Relaxed point defects in Al2MgSiN4 (Pmn21)

Each is one defect in a periodic cell, named by the atoms that it adds and removes. Nearby atoms may have rearranged, and its site needn't be the most stable one. Unless it was free, the lattice is the bulk crystal's, which may come from another functional.

One interstitial H atom (Al8HMg4N16Si4, net moment 1 μB), relaxed in r2SCAN with the lattice free:
33
Lattice="0 5.3384 -5.0015 -6.3225 -0.0005 -5.0021 12.645 10.679 10.0054" pbc="T T T"
Si -3.155 6.301 -7.462
Al -4.738 1.789 -4.961
Mg -3.128 4.501 -5.01
Al -1.555 7.128 -4.961
Si 0.015 9.755 -4.933
N 0.015 4.293 -3.221
N 1.766 7.139 -3.076
Al -1.554 3.558 -2.465
Mg 0.015 6.217 -2.512
Al 1.611 8.919 -2.47
Si 3.185 11.64 -2.459
H 0.018 2.616 -1.711
N 3.186 6.441 -0.712
N 4.936 14.244 -0.586
N 1.428 3.587 -0.55
N 4.924 8.926 -0.549
N 0.015 0.767 -0.378
Al 1.595 7.13 0.019
Mg 3.158 9.84 -0.007
Al 4.757 12.469 0.02
Si 6.337 15.073 0.038
N 6.337 9.614 1.809
N 4.586 7.14 1.926
N 8.125 12.469 1.893
N 3.191 4.587 2.119
Al 4.742 8.92 2.532
Mg 6.337 11.559 2.468
Al 7.907 14.236 2.538
N 9.489 11.781 4.291
N 7.739 8.905 4.416
N 6.337 6.119 4.618
N 10.873 12.47 6.895
N 9.484 9.926 7.121
